Relaxed structures from a DFT study of an adlayer of CH3CH(CH2)CH3 on Al/Ir-terminated IrAl(110)

They can include metastable forms and reference structures, such as a clean host or a free molecule. Learned potentials proposed many of the starting structures, and made any amorphous part.

A slab (Al32C4H9Ir32), relaxed in rev-vdW-DF2 with the first 32 atoms held:
77
Lattice="10.4141 0 0 -3.4714 9.8185 0 0 0 27.5" pbc="T T F"
Ir 0.868 1.227 6
Al 3.471 1.227 6
Ir 6.075 1.227 6
Al 8.678 1.227 6
Al 0 3.682 6
Ir 2.603 3.682 6
Al 5.207 3.682 6
Ir 7.81 3.682 6
Ir -0.868 6.136 6
Al 1.736 6.136 6
Ir 4.339 6.136 6
Al 6.943 6.136 6
Al -1.736 8.591 6
Ir 0.868 8.591 6
Al 3.471 8.591 6
Ir 6.075 8.591 6
Al 0 0 8.126
Ir 2.603 0 8.126
Al 5.207 0 8.126
Ir 7.81 0 8.126
Ir -0.868 2.455 8.126
Al 1.736 2.455 8.126
Ir 4.339 2.455 8.126
Al 6.943 2.455 8.126
Al -1.736 4.909 8.126
Ir 0.868 4.909 8.126
Al 3.471 4.909 8.126
Ir 6.075 4.909 8.126
Ir -2.603 7.364 8.126
Al 0 7.364 8.126
Ir 2.603 7.364 8.126
Al 5.207 7.364 8.126
Ir 0.87 1.224 10.193
Ir 6.076 1.228 10.198
Ir 2.596 3.685 10.204
Ir 7.808 3.683 10.193
Ir -0.861 6.13 10.204
Ir 4.309 6.16 10.204
Ir 0.9 8.569 10.204
Ir 6.076 8.592 10.198
Al 3.474 1.223 10.269
Al 8.682 1.232 10.263
Al -0.007 3.671 10.28
Al 5.205 3.687 10.276
Al 1.735 6.133 10.302
Al 6.937 6.137 10.269
Al -1.731 8.591 10.276
Al 3.477 8.598 10.318
Ir 2.617 0.004 12.27
Ir 7.844 0.048 12.284
Ir 9.533 2.436 12.281
Ir 4.333 2.453 12.28
Ir 0.856 4.888 12.296
Ir 6.071 4.922 12.271
Ir 7.812 7.354 12.279
Ir 2.598 7.356 12.434
Al 5.218 0.013 12.476
Al 1.721 2.425 12.513
Al 6.934 2.477 12.542
Al 3.49 4.905 12.469
Al 8.655 4.884 12.508
Al -0.008 7.383 12.464
Al 5.216 7.378 12.476
Al -3.447 9.817 12.539
H 0.946 5.157 14.478
C 2.647 7.429 14.622
H 2.962 8.454 14.87
H 3.467 6.777 14.973
H 0.511 7.597 14.989
C 1.391 7.084 15.436
C 1.1 5.593 15.503
H 1.94 5.039 15.953
H 0.183 5.372 16.071
H 1.681 8.733 16.842
C 1.544 7.642 16.861
H 2.42 7.196 17.358
H 0.655 7.418 17.471

A slab (Al32C4H9Ir32), relaxed in rev-vdW-DF2 with the first 32 atoms held:
77
Lattice="10.4141 0 0 -3.4714 9.8185 0 0 0 27.5" pbc="T T F"
Ir 0.868 1.227 6
Al 3.471 1.227 6
Ir 6.075 1.227 6
Al 8.678 1.227 6
Al 0 3.682 6
Ir 2.603 3.682 6
Al 5.207 3.682 6
Ir 7.81 3.682 6
Ir -0.868 6.136 6
Al 1.736 6.136 6
Ir 4.339 6.136 6
Al 6.943 6.136 6
Al -1.736 8.591 6
Ir 0.868 8.591 6
Al 3.471 8.591 6
Ir 6.075 8.591 6
Al 0 0 8.126
Ir 2.603 0 8.126
Al 5.207 0 8.126
Ir 7.81 0 8.126
Ir -0.868 2.455 8.126
Al 1.736 2.455 8.126
Ir 4.339 2.455 8.126
Al 6.943 2.455 8.126
Al -1.736 4.909 8.126
Ir 0.868 4.909 8.126
Al 3.471 4.909 8.126
Ir 6.075 4.909 8.126
Ir -2.603 7.364 8.126
Al 0 7.364 8.126
Ir 2.603 7.364 8.126
Al 5.207 7.364 8.126
Ir 0.87 1.227 10.193
Ir 6.083 1.224 10.204
Ir 2.603 3.682 10.199
Ir 7.808 3.685 10.193
Ir -0.869 6.136 10.198
Ir 4.306 6.159 10.205
Ir 0.896 8.569 10.203
Ir 6.068 8.598 10.205
Al 3.472 1.223 10.276
Al 8.686 1.238 10.281
Al -0.004 3.677 10.263
Al 5.203 3.687 10.269
Al 1.73 6.13 10.318
Al 6.936 6.137 10.276
Al -1.732 8.591 10.269
Al 3.472 8.594 10.302
Ir 7.822 0.02 12.297
Ir -0.854 2.474 12.281
Ir 4.346 2.456 12.28
Ir 0.835 4.862 12.283
Ir 6.064 4.905 12.27
Ir -2.605 7.373 12.279
Ir -0.863 9.805 12.27
Ir 2.613 7.37 12.433
Al 0.024 0.024 12.508
Al 5.187 0.003 12.464
Al 1.744 2.432 12.542
Al 6.958 2.484 12.508
Al 3.461 4.897 12.48
Al 8.655 4.911 12.54
Al -0.008 7.349 12.472
Al 5.216 7.343 12.469
H 4.241 9.599 14.45
C 2.469 7.359 14.621
H 2.16 6.334 14.873
H 1.631 8.005 14.937
H 4.582 7.189 15.095
C 3.691 7.733 15.473
C 3.997 9.223 15.483
H 3.132 9.809 15.832
H 4.869 9.467 16.108
C 3.452 7.256 16.917
H 3.288 6.169 16.95
H 2.561 7.746 17.342
H 4.312 7.495 17.56

A slab (Al32C4H9Ir32), relaxed in rev-vdW-DF2 with the first 32 atoms held:
77
Lattice="10.4141 0 0 -3.4714 9.8185 0 0 0 27.5" pbc="T T F"
Ir 0.868 1.227 6
Al 3.471 1.227 6
Ir 6.075 1.227 6
Al 8.678 1.227 6
Al 0 3.682 6
Ir 2.603 3.682 6
Al 5.207 3.682 6
Ir 7.81 3.682 6
Ir -0.868 6.136 6
Al 1.736 6.136 6
Ir 4.339 6.136 6
Al 6.943 6.136 6
Al -1.736 8.591 6
Ir 0.868 8.591 6
Al 3.471 8.591 6
Ir 6.075 8.591 6
Al 0 0 8.126
Ir 2.603 0 8.126
Al 5.207 0 8.126
Ir 7.81 0 8.126
Ir -0.868 2.455 8.126
Al 1.736 2.455 8.126
Ir 4.339 2.455 8.126
Al 6.943 2.455 8.126
Al -1.736 4.909 8.126
Ir 0.868 4.909 8.126
Al 3.471 4.909 8.126
Ir 6.075 4.909 8.126
Ir -2.603 7.364 8.126
Al 0 7.364 8.126
Ir 2.603 7.364 8.126
Al 5.207 7.364 8.126
Ir 0.866 1.228 10.194
Ir 6.07 1.229 10.2
Ir 2.606 3.677 10.202
Ir 7.785 3.703 10.202
Ir -0.869 6.138 10.198
Ir 4.373 6.117 10.204
Ir 0.87 8.589 10.193
Ir 6.076 8.591 10.201
Al 3.463 1.215 10.277
Al 8.678 1.23 10.276
Al -0.005 3.681 10.268
Al 5.204 3.68 10.306
Al 1.741 6.136 10.275
Al 6.945 6.143 10.316
Al -1.733 8.595 10.268
Al 3.475 8.586 10.268
Ir 4.314 2.419 12.286
Ir 9.538 2.471 12.269
Ir 0.864 4.899 12.276
Ir -2.577 7.402 12.288
Ir 2.611 7.371 12.268
Ir -0.881 9.804 12.285
Ir 4.333 9.812 12.28
Al 6.956 2.441 12.448
Ir 6.046 4.895 12.427
Al -0.008 0.024 12.538
Al 1.712 2.433 12.528
Al -1.737 4.923 12.472
Al 3.456 4.923 12.467
Al 0.021 7.366 12.534
Al 5.214 7.365 12.497
Al 1.72 9.794 12.526
H 4.768 3.021 14.593
C 6.269 4.607 14.59
H 7.252 4.153 14.8
H 3.588 5.257 14.992
H 6.317 5.616 15.032
C 5.184 3.774 15.31
C 4.024 4.637 15.797
H 6.574 2.291 16.111
H 3.21 4.025 16.214
C 5.797 2.984 16.47
H 4.368 5.335 16.578
H 5.031 2.395 16.998
H 6.264 3.666 17.199

A slab (Al32C4H9Ir32), relaxed in rev-vdW-DF2 with the first 32 atoms held:
77
Lattice="10.4141 0 0 -3.4714 9.8185 0 0 0 27.5" pbc="T T F"
Ir 0.868 1.227 6
Al 3.471 1.227 6
Ir 6.075 1.227 6
Al 8.678 1.227 6
Al 0 3.682 6
Ir 2.603 3.682 6
Al 5.207 3.682 6
Ir 7.81 3.682 6
Ir -0.868 6.136 6
Al 1.736 6.136 6
Ir 4.339 6.136 6
Al 6.943 6.136 6
Al -1.736 8.591 6
Ir 0.868 8.591 6
Al 3.471 8.591 6
Ir 6.075 8.591 6
Al 0 0 8.126
Ir 2.603 0 8.126
Al 5.207 0 8.126
Ir 7.81 0 8.126
Ir -0.868 2.455 8.126
Al 1.736 2.455 8.126
Ir 4.339 2.455 8.126
Al 6.943 2.455 8.126
Al -1.736 4.909 8.126
Ir 0.868 4.909 8.126
Al 3.471 4.909 8.126
Ir 6.075 4.909 8.126
Ir -2.603 7.364 8.126
Al 0 7.364 8.126
Ir 2.603 7.364 8.126
Al 5.207 7.364 8.126
Ir 0.876 1.221 10.204
Ir 6.044 1.249 10.206
Ir 2.632 3.663 10.204
Ir 7.811 3.682 10.2
Ir -0.867 6.135 10.193
Ir 4.343 6.135 10.195
Ir 0.86 8.595 10.205
Ir 6.074 8.591 10.191
Al 3.472 1.226 10.305
Al 8.674 1.229 10.266
Al 0.003 3.683 10.277
Al 5.211 3.682 10.325
Al 1.737 6.133 10.266
Al 6.947 6.14 10.262
Al -1.741 8.581 10.284
Al 3.47 8.595 10.275
Ir 7.816 0.011 12.265
Ir 9.548 2.444 12.279
Ir 0.888 4.911 12.27
Ir 6.111 4.956 12.284
Ir 7.797 7.34 12.282
Ir 2.594 7.359 12.274
Ir -0.875 9.797 12.302
Ir 4.339 2.432 12.443
Al 5.232 0.001 12.475
Al 1.726 2.473 12.453
Al 6.949 2.466 12.485
Al -1.706 4.905 12.542
Al 3.488 4.923 12.46
Al -0.014 7.334 12.513
Al 5.198 7.384 12.537
Al 6.923 9.79 12.5
H 2.675 0.218 14.508
C 4.155 2.732 14.629
H 3.321 3.433 14.815
H 5.07 3.283 14.895
H 1.732 9.722 14.872
C 2.681 0.797 15.476
H 1.8 1.458 15.465
C 3.984 1.569 15.616
C 5.178 0.624 15.712
H 6.137 1.162 15.713
H 2.551 0.049 16.274
H 5.122 0.01 16.625
H 3.922 2.087 16.599

A slab (Al32C4H9Ir32), relaxed in rev-vdW-DF2 with the first 32 atoms held:
77
Lattice="10.4141 0 0 -3.4714 9.8185 0 0 0 27.5" pbc="T T F"
Ir 0.868 1.227 6
Al 3.471 1.227 6
Ir 6.075 1.227 6
Al 8.678 1.227 6
Al 0 3.682 6
Ir 2.603 3.682 6
Al 5.207 3.682 6
Ir 7.81 3.682 6
Ir -0.868 6.136 6
Al 1.736 6.136 6
Ir 4.339 6.136 6
Al 6.943 6.136 6
Al -1.736 8.591 6
Ir 0.868 8.591 6
Al 3.471 8.591 6
Ir 6.075 8.591 6
Al 0 0 8.126
Ir 2.603 0 8.126
Al 5.207 0 8.126
Ir 7.81 0 8.126
Ir -0.868 2.455 8.126
Al 1.736 2.455 8.126
Ir 4.339 2.455 8.126
Al 6.943 2.455 8.126
Al -1.736 4.909 8.126
Ir 0.868 4.909 8.126
Al 3.471 4.909 8.126
Ir 6.075 4.909 8.126
Ir -2.603 7.364 8.126
Al 0 7.364 8.126
Ir 2.603 7.364 8.126
Al 5.207 7.364 8.126
Ir 0.871 1.227 10.201
Ir 6.078 1.226 10.193
Ir 2.602 3.683 10.194
Ir 7.808 3.682 10.197
Ir 4.34 6.135 10.201
Ir -0.896 6.155 10.203
Ir 0.865 8.595 10.199
Ir 6.106 8.567 10.205
Al 3.478 1.237 10.274
Al 8.681 1.222 10.273
Al 0 3.686 10.269
Al 5.203 3.677 10.269
Al 1.732 6.136 10.275
Al 6.937 6.133 10.316
Al -1.735 8.595 10.31
Al 3.478 8.589 10.269
Ir 2.63 0.039 12.284
Ir -0.862 2.459 12.276
Ir 4.343 2.465 12.284
Ir 0.85 4.915 12.269
Ir 6.046 4.87 12.286
Ir 2.605 7.368 12.28
Ir 4.336 9.811 12.267
Ir -2.608 7.384 12.43
Al 5.225 0.019 12.529
Al 10.404 0.007 12.473
Al 6.943 2.433 12.532
Al 1.744 2.483 12.531
Al 3.446 4.904 12.537
Al 8.667 4.902 12.468
Al 0.011 7.364 12.456
Al 5.205 7.357 12.495
C -2.292 7.201 14.594
H -1.325 9.147 14.737
H -1.498 6.458 14.783
H 6.564 9.504 14.95
H 7.204 6.751 15.007
C -1.945 8.483 15.381
C -3.189 9.26 15.801
H 0.544 0.391 16.291
H -0.157 7.641 16.316
H 6.62 8.664 16.504
C -1.101 8.127 16.61
H -0.853 9.025 17.196
H -1.648 7.432 17.269

A slab (Al32C8H18Ir32), relaxed in rev-vdW-DF2 with the first 32 atoms held:
90
Lattice="10.4141 0 0 -3.4714 9.8185 0 0 0 27.5" pbc="T T F"
Ir 0.868 1.227 6
Al 3.471 1.227 6
Ir 6.075 1.227 6
Al 8.678 1.227 6
Al 0 3.682 6
Ir 2.603 3.682 6
Al 5.207 3.682 6
Ir 7.81 3.682 6
Ir -0.868 6.136 6
Al 1.736 6.136 6
Ir 4.339 6.136 6
Al 6.943 6.136 6
Al -1.736 8.591 6
Ir 0.868 8.591 6
Al 3.471 8.591 6
Ir 6.075 8.591 6
Al 0 0 8.126
Ir 2.603 0 8.126
Al 5.207 0 8.126
Ir 7.81 0 8.126
Ir -0.868 2.455 8.126
Al 1.736 2.455 8.126
Ir 4.339 2.455 8.126
Al 6.943 2.455 8.126
Al -1.736 4.909 8.126
Ir 0.868 4.909 8.126
Al 3.471 4.909 8.126
Ir 6.075 4.909 8.126
Ir -2.603 7.364 8.126
Al 0 7.364 8.126
Ir 2.603 7.364 8.126
Al 5.207 7.364 8.126
Ir 0.894 1.208 10.211
Ir 6.072 1.23 10.194
Ir 2.572 3.705 10.206
Ir 7.817 3.673 10.198
Ir -0.845 6.119 10.208
Ir 4.337 6.138 10.195
Ir 0.843 8.612 10.201
Ir 6.083 8.582 10.2
Al 3.472 1.238 10.315
Al 8.678 1.217 10.276
Al 0 3.674 10.298
Al 5.204 3.687 10.258
Al 1.739 6.145 10.314
Al 6.941 6.126 10.275
Al -1.734 8.586 10.297
Al 3.472 8.597 10.257
Ir 9.535 2.433 12.286
Ir 4.364 2.51 12.275
Ir 6.065 4.89 12.282
Ir 7.807 7.336 12.285
Ir 2.628 7.425 12.273
Ir 4.332 9.798 12.281
Ir 2.584 0 12.436
Al 1.758 2.468 12.442
Ir 0.858 4.909 12.44
Al 0.026 7.38 12.415
Al 5.211 0.036 12.481
Al 6.938 2.435 12.532
Al 3.474 4.944 12.488
Al 8.655 4.887 12.455
Al 5.203 7.345 12.531
Al 6.922 9.804 12.463
H -0.659 2.642 14.542
H -2.43 7.544 14.481
C 0.901 5.038 14.622
C -0.646 9.766 14.616
H 3.158 0.965 14.873
H 1.766 5.678 14.857
H 0.192 9.102 14.901
H 0.016 5.611 14.952
H 1.754 3.094 15.084
H 0.731 0.138 15.152
C 0.97 3.771 15.488
C -2.174 7.914 15.51
C -1.847 9.4 15.502
C -0.349 3.012 15.553
H -1.162 3.663 15.916
H -1.31 7.321 15.857
H 7.374 7.679 16.146
H -0.289 2.13 16.208
C 1.917 0.036 16.943
C 1.404 4.172 16.909
H 2.392 4.655 16.898
H 2.127 1.115 16.983
H 0.682 4.884 17.341
H -0.673 9.326 17.341
H 1.454 3.298 17.575
H -2.406 9.642 17.608

A slab (Al32C8H18Ir32), relaxed in rev-vdW-DF2 with the first 32 atoms held:
90
Lattice="10.4141 0 0 -3.4714 9.8185 0 0 0 27.5" pbc="T T F"
Ir 0.868 1.227 6
Al 3.471 1.227 6
Ir 6.075 1.227 6
Al 8.678 1.227 6
Al 0 3.682 6
Ir 2.603 3.682 6
Al 5.207 3.682 6
Ir 7.81 3.682 6
Ir -0.868 6.136 6
Al 1.736 6.136 6
Ir 4.339 6.136 6
Al 6.943 6.136 6
Al -1.736 8.591 6
Ir 0.868 8.591 6
Al 3.471 8.591 6
Ir 6.075 8.591 6
Al 0 0 8.126
Ir 2.603 0 8.126
Al 5.207 0 8.126
Ir 7.81 0 8.126
Ir -0.868 2.455 8.126
Al 1.736 2.455 8.126
Ir 4.339 2.455 8.126
Al 6.943 2.455 8.126
Al -1.736 4.909 8.126
Ir 0.868 4.909 8.126
Al 3.471 4.909 8.126
Ir 6.075 4.909 8.126
Ir -2.603 7.364 8.126
Al 0 7.364 8.126
Ir 2.603 7.364 8.126
Al 5.207 7.364 8.126
Ir 0.895 1.208 10.199
Ir 6.067 1.232 10.206
Ir 2.611 3.677 10.207
Ir 7.784 3.701 10.199
Ir -0.875 6.141 10.207
Ir 4.369 6.116 10.202
Ir 0.839 8.612 10.201
Ir 6.082 8.585 10.206
Al 3.47 1.224 10.304
Al 8.681 1.231 10.271
Al -0.001 3.68 10.265
Al 5.207 3.683 10.293
Al 1.74 6.142 10.273
Al 6.941 6.134 10.303
Al -1.735 8.591 10.293
Al 3.467 8.585 10.266
Ir -0.861 2.465 12.261
Ir 4.34 2.462 12.301
Ir 0.867 4.908 12.281
Ir -2.597 7.367 12.301
Ir 2.607 7.369 12.266
Ir 4.335 9.812 12.278
Ir 6.07 4.898 12.426
Ir -0.877 9.81 12.426
Al 10.398 0.034 12.459
Al 1.714 2.457 12.469
Al 6.98 2.451 12.458
Al -1.726 4.889 12.469
Al 3.459 4.94 12.477
Al 0.033 7.362 12.476
Al 5.184 7.361 12.473
Al 1.741 9.796 12.473
H 4.563 2.59 14.438
H -2.551 7.617 14.436
C 2.568 0.103 14.617
C 6.193 4.907 14.617
H 2.826 1.142 14.864
H 7.088 5.493 14.862
H 0.426 0.215 14.961
H 7.008 2.921 14.957
H 5.34 5.499 14.997
H -0.062 9.311 14.995
C 6.249 3.596 15.413
C -2.158 9.54 15.414
C 4.923 2.858 15.473
C -2.416 8.044 15.472
H 4.133 3.483 15.924
H -1.565 7.504 15.921
H 4.994 1.912 16.031
H 7.082 7.798 16.03
C 1.435 0.276 16.844
H 1.548 1.37 16.831
C 6.737 3.893 16.842
H 7.732 4.36 16.826
H 0.544 0.03 17.444
H 6.799 2.971 17.441
H 6.044 4.583 17.35
H -1.156 9.667 17.351

A slab (Al32C8H18Ir32), relaxed in rev-vdW-DF2 with the first 32 atoms held:
90
Lattice="10.4141 0 0 -3.4714 9.8185 0 0 0 27.5" pbc="T T F"
Ir 0.868 1.227 6
Al 3.471 1.227 6
Ir 6.075 1.227 6
Al 8.678 1.227 6
Al 0 3.682 6
Ir 2.603 3.682 6
Al 5.207 3.682 6
Ir 7.81 3.682 6
Ir -0.868 6.136 6
Al 1.736 6.136 6
Ir 4.339 6.136 6
Al 6.943 6.136 6
Al -1.736 8.591 6
Ir 0.868 8.591 6
Al 3.471 8.591 6
Ir 6.075 8.591 6
Al 0 0 8.126
Ir 2.603 0 8.126
Al 5.207 0 8.126
Ir 7.81 0 8.126
Ir -0.868 2.455 8.126
Al 1.736 2.455 8.126
Ir 4.339 2.455 8.126
Al 6.943 2.455 8.126
Al -1.736 4.909 8.126
Ir 0.868 4.909 8.126
Al 3.471 4.909 8.126
Ir 6.075 4.909 8.126
Ir -2.603 7.364 8.126
Al 0 7.364 8.126
Ir 2.603 7.364 8.126
Al 5.207 7.364 8.126
Ir 0.894 1.208 10.209
Ir 6.072 1.23 10.195
Ir 2.574 3.705 10.204
Ir 7.817 3.673 10.198
Ir -0.842 6.117 10.209
Ir 4.336 6.139 10.195
Ir 0.839 8.614 10.204
Ir 6.081 8.582 10.198
Al 3.473 1.239 10.312
Al 8.678 1.217 10.274
Al -0.001 3.675 10.299
Al 5.207 3.689 10.259
Al 1.738 6.148 10.312
Al 6.943 6.126 10.274
Al -1.736 8.584 10.299
Al 3.471 8.598 10.259
Ir 9.536 2.425 12.284
Ir 4.366 2.512 12.273
Ir 6.069 4.895 12.283
Ir 7.8 7.335 12.284
Ir 2.63 7.421 12.273
Ir 4.333 9.804 12.283
Ir 2.593 0.005 12.437
Al 1.759 2.47 12.427
Ir 0.857 4.913 12.437
Al 0.023 7.379 12.427
Al 5.214 0.036 12.481
Al 6.94 2.44 12.539
Al 3.478 4.945 12.482
Al 8.658 4.884 12.462
Al 5.205 7.349 12.54
Al 6.923 9.793 12.462
C 2.743 0.027 14.618
H -0.549 2.574 14.56
C 1 4.939 14.618
H -2.286 7.487 14.562
H 3.577 0.706 14.856
H 1.932 2.992 14.897
H 1.832 5.621 14.857
H 0.197 7.894 14.891
H 1.836 0.53 14.999
H 0.091 5.44 14.997
C 1.178 3.633 15.408
C -0.553 8.537 15.406
C -0.118 2.845 15.556
C -1.851 7.755 15.557
H 0.028 1.904 16.109
H -0.883 3.442 16.08
H -1.707 6.812 16.108
H -2.612 8.355 16.084
H 2.73 4.454 16.713
H 1.008 9.349 16.706
C 1.755 3.949 16.797
C 0.032 8.849 16.793
H 1.893 3.031 17.389
H 1.075 4.615 17.354
H 0.168 7.929 17.382
H -0.643 9.516 17.355

A slab (Al32C8H18Ir32), relaxed in rev-vdW-DF2 with the first 32 atoms held:
90
Lattice="10.4141 0 0 -3.4714 9.8185 0 0 0 27.5" pbc="T T F"
Ir 0.868 1.227 6
Al 3.471 1.227 6
Ir 6.075 1.227 6
Al 8.678 1.227 6
Al 0 3.682 6
Ir 2.603 3.682 6
Al 5.207 3.682 6
Ir 7.81 3.682 6
Ir -0.868 6.136 6
Al 1.736 6.136 6
Ir 4.339 6.136 6
Al 6.943 6.136 6
Al -1.736 8.591 6
Ir 0.868 8.591 6
Al 3.471 8.591 6
Ir 6.075 8.591 6
Al 0 0 8.126
Ir 2.603 0 8.126
Al 5.207 0 8.126
Ir 7.81 0 8.126
Ir -0.868 2.455 8.126
Al 1.736 2.455 8.126
Ir 4.339 2.455 8.126
Al 6.943 2.455 8.126
Al -1.736 4.909 8.126
Ir 0.868 4.909 8.126
Al 3.471 4.909 8.126
Ir 6.075 4.909 8.126
Ir -2.603 7.364 8.126
Al 0 7.364 8.126
Ir 2.603 7.364 8.126
Al 5.207 7.364 8.126
Ir 0.86 1.232 10.21
Ir 6.102 1.212 10.198
Ir 2.573 3.704 10.202
Ir 7.819 3.675 10.207
Ir -0.838 6.116 10.2
Ir 4.33 6.141 10.208
Ir 0.877 8.584 10.206
Ir 6.049 8.615 10.199
Al 3.471 1.234 10.274
Al 8.678 1.225 10.306
Al -0.003 3.678 10.3
Al 5.203 3.679 10.262
Al 1.731 6.129 10.307
Al 6.948 6.141 10.273
Al -1.739 8.587 10.263
Al 3.473 8.592 10.288
Ir 9.541 2.449 12.314
Ir 4.353 2.466 12.263
Ir 6.071 4.897 12.278
Ir -2.585 7.37 12.263
Ir 2.606 7.364 12.301
Ir -0.878 9.809 12.28
Al 5.176 0.04 12.435
Ir 0.86 4.886 12.434
Al 5.262 7.35 12.448
Ir 4.321 9.769 12.419
Al 1.775 2.447 12.468
Al 6.927 2.441 12.475
Al 3.476 4.887 12.479
Al 8.664 4.937 12.469
Al -0.015 7.357 12.476
Al 6.938 9.791 12.49
H 2.912 7.81 14.321
H -0.696 2.587 14.449
C 0.863 4.977 14.626
C 4.014 9.709 14.586
H 6.878 0.759 14.889
H 1.735 5.597 14.884
H 8.475 0.048 15.045
H 1.714 3.023 15.049
H -0.017 5.555 14.964
H 5.261 7.297 15.153
C 3.378 8.425 15.172
C -0.389 2.916 15.484
C 0.922 3.687 15.457
H 1.437 9.325 15.608
C 4.415 7.52 15.828
H -1.215 3.536 15.87
H -0.32 1.998 16.088
H 3.978 6.558 16.141
C 2.221 8.741 16.117
H 1.759 7.821 16.51
H 4.833 8.016 16.72
C 1.335 4.035 16.898
H 2.319 4.527 16.915
H 2.584 9.337 16.971
H 0.603 4.721 17.355
H 1.393 3.132 17.525

A slab (Al32C12H27Ir32), relaxed in rev-vdW-DF2 with the first 32 atoms held:
103
Lattice="10.4141 0 0 -3.4714 9.8185 0 0 0 27.5" pbc="T T F"
Ir 0.868 1.227 6
Al 3.471 1.227 6
Ir 6.075 1.227 6
Al 8.678 1.227 6
Al 0 3.682 6
Ir 2.603 3.682 6
Al 5.207 3.682 6
Ir 7.81 3.682 6
Ir -0.868 6.136 6
Al 1.736 6.136 6
Ir 4.339 6.136 6
Al 6.943 6.136 6
Al -1.736 8.591 6
Ir 0.868 8.591 6
Al 3.471 8.591 6
Ir 6.075 8.591 6
Al 0 0 8.126
Ir 2.603 0 8.126
Al 5.207 0 8.126
Ir 7.81 0 8.126
Ir -0.868 2.455 8.126
Al 1.736 2.455 8.126
Ir 4.339 2.455 8.126
Al 6.943 2.455 8.126
Al -1.736 4.909 8.126
Ir 0.868 4.909 8.126
Al 3.471 4.909 8.126
Ir 6.075 4.909 8.126
Ir -2.603 7.364 8.126
Al 0 7.364 8.126
Ir 2.603 7.364 8.126
Al 5.207 7.364 8.126
Ir 0.895 1.21 10.213
Ir 6.104 1.21 10.2
Ir 2.575 3.702 10.203
Ir 7.818 3.674 10.203
Ir -0.847 6.118 10.202
Ir 4.328 6.141 10.202
Ir 0.848 8.607 10.209
Ir 6.052 8.606 10.204
Al 3.476 1.237 10.31
Al 8.684 1.225 10.3
Al 0.003 3.678 10.291
Al 5.206 3.682 10.255
Al 1.732 6.137 10.3
Al 6.939 6.133 10.265
Al -1.74 8.586 10.295
Al 3.47 8.592 10.289
Ir -0.856 2.459 12.295
Ir 4.37 2.503 12.27
Ir 6.066 4.899 12.28
Ir 7.79 7.336 12.274
Ir 2.595 7.383 12.294
Al 5.207 0.049 12.417
Al 1.773 2.47 12.444
Ir 0.861 4.91 12.434
Al -0.018 7.361 12.407
Ir -0.881 9.813 12.446
Ir 4.339 9.811 12.43
Al 6.945 9.81 12.424
Al 6.938 2.462 12.488
Al 3.478 4.91 12.487
Al 8.655 4.906 12.465
Al 5.207 7.341 12.46
H -0.674 2.658 14.491
H 2.597 7.684 14.462
C 7.879 0.047 14.619
C 0.92 5.03 14.621
H -2.526 7.614 14.554
C -0.671 9.77 14.624
H 3.198 0.948 14.875
H 8.219 1.06 14.871
H 1.826 5.604 14.857
H 0.119 9.054 14.916
H 5.761 0.297 15.016
H 0.077 5.664 14.955
H 5.21 9.189 14.968
H 0.712 0.245 15.139
H 1.702 3.073 15.132
C 3.151 9.561 15.446
C -0.415 3.041 15.516
C 0.918 3.771 15.497
C 2.806 8.081 15.495
C -1.891 9.484 15.515
C -2.272 8.01 15.567
H -1.236 3.712 15.821
H 3.645 7.487 15.896
H -1.433 7.403 15.95
H 1.908 7.878 16.1
H -0.403 2.169 16.188
H 7.265 7.831 16.21
C 1.882 0.157 16.941
C 6.817 0.272 16.877
H 2.14 1.226 16.949
H 7.004 1.356 16.872
C 1.299 4.179 16.932
H 2.296 4.644 16.959
H 0.574 4.911 17.326
H -0.734 9.42 17.363
H 4.208 9.598 17.357
H 5.928 0.079 17.497
H 1.019 0.003 17.608
H 1.304 3.313 17.611
